Relaxed structures: Rh(111) on NbN(110) (rock salt structure)

The metal film is strained to fit the substrate, and the learned potential PET-MAD placed it. DFT then relaxed the substrate's upper half and the film's two nearest planes, with the rest of the film rigid.

The substrate's slab alone (36 N and 36 Nb atoms), relaxed in r2SCAN+rVV10:
72
Lattice="0 4.4031 0 -18.6807 0 0 0 0 27.7067" pbc="T T F"
N -15.568 2.194 5.5
N -12.454 2.194 5.5
N -9.341 2.194 5.5
N -6.227 2.194 5.5
N -3.114 2.194 5.5
N 0 2.194 5.5
Nb -15.568 0.022 5.72
Nb -12.454 0.022 5.72
Nb -9.341 0.022 5.72
Nb -6.227 0.022 5.72
Nb -3.114 0.022 5.72
Nb 0 0.022 5.72
Nb -17.124 1.99 6.86
Nb -14.011 1.99 6.86
Nb -10.897 1.99 6.86
Nb -7.784 1.99 6.86
Nb -4.67 1.99 6.86
Nb -1.557 1.99 6.86
N -17.124 4.137 7.06
N -14.011 4.137 7.06
N -10.897 4.137 7.06
N -7.784 4.137 7.06
N -4.67 4.137 7.06
N -1.557 4.137 7.06
Nb -15.567 0 8.599
Nb -12.454 0 8.599
Nb -9.34 0 8.599
Nb -6.227 0 8.599
Nb -3.113 0 8.599
Nb 0 0 8.599
N -15.567 2.201 8.599
N -12.454 2.201 8.599
N -9.34 2.201 8.599
N -6.227 2.201 8.599
N -3.113 2.201 8.599
N 0 2.201 8.599
Nb -17.128 2.02 10.076
Nb -14.007 2.019 10.076
Nb -10.901 2.019 10.076
Nb -7.78 2.019 10.076
Nb -4.674 2.019 10.076
Nb -1.553 2.019 10.076
N -17.123 4.224 10.176
N -14.011 4.223 10.176
N -10.896 4.224 10.176
N -7.784 4.223 10.176
N -4.669 4.224 10.176
N -1.557 4.223 10.176
N -15.567 1.884 11.659
N -12.454 1.88 11.665
N -9.34 1.884 11.659
N -6.227 1.88 11.665
N -3.113 1.884 11.659
N 0 1.88 11.665
Nb -15.567 4.125 11.93
Nb -12.453 4.122 11.928
Nb -9.34 4.125 11.93
Nb -6.226 4.122 11.928
Nb -3.113 4.125 11.93
Nb 0.001 4.122 11.928
Nb -17.122 2.133 13.026
Nb -14.011 2.134 13.026
Nb -10.896 2.133 13.026
Nb -7.785 2.134 13.026
Nb -4.669 2.133 13.026
Nb -1.558 2.134 13.026
N -17.123 4.33 13.277
N -14.01 4.33 13.277
N -10.897 4.33 13.277
N -7.784 4.33 13.277
N -4.67 4.33 13.277
N -1.557 4.33 13.277

The strained film alone (56 Rh atoms), relaxed in r2SCAN+rVV10:
56
Lattice="0 4.4031 0 -18.6807 0 0 0 0 27.7067" pbc="T T F"
Rh -18.114 0.801 15.361
Rh -15.446 0.801 15.361
Rh -12.777 0.801 15.361
Rh -10.108 0.801 15.361
Rh -7.44 0.801 15.361
Rh -4.771 0.801 15.361
Rh -2.102 0.801 15.361
Rh -16.78 3.003 15.361
Rh -14.111 3.003 15.361
Rh -11.443 3.003 15.361
Rh -8.774 3.003 15.361
Rh -6.105 3.003 15.361
Rh -3.437 3.003 15.361
Rh -0.768 3.003 15.361
Rh -16.784 0.099 17.561
Rh -14.116 0.099 17.561
Rh -11.447 0.099 17.561
Rh -8.778 0.099 17.561
Rh -6.109 0.099 17.561
Rh -3.441 0.099 17.561
Rh -0.772 0.099 17.561
Rh -18.119 2.3 17.561
Rh -15.45 2.3 17.561
Rh -12.781 2.3 17.561
Rh -10.112 2.3 17.561
Rh -7.444 2.3 17.561
Rh -4.775 2.3 17.561
Rh -2.106 2.3 17.561
Rh -16.787 1.599 19.752
Rh -14.118 1.599 19.752
Rh -11.449 1.599 19.752
Rh -8.78 1.599 19.752
Rh -6.112 1.599 19.752
Rh -3.443 1.599 19.752
Rh -0.775 1.599 19.752
Rh -18.121 3.801 19.752
Rh -15.452 3.801 19.752
Rh -12.783 3.801 19.752
Rh -10.115 3.801 19.752
Rh -7.446 3.801 19.752
Rh -4.777 3.801 19.752
Rh -2.109 3.801 19.752
Rh -18.121 0.865 21.939
Rh -15.452 0.865 21.939
Rh -12.784 0.865 21.939
Rh -10.115 0.865 21.939
Rh -7.446 0.865 21.939
Rh -4.778 0.865 21.939
Rh -2.109 0.865 21.939
Rh -16.787 3.067 21.939
Rh -14.118 3.067 21.939
Rh -11.449 3.067 21.939
Rh -8.781 3.067 21.939
Rh -6.112 3.067 21.939
Rh -3.443 3.067 21.939
Rh -0.775 3.067 21.939
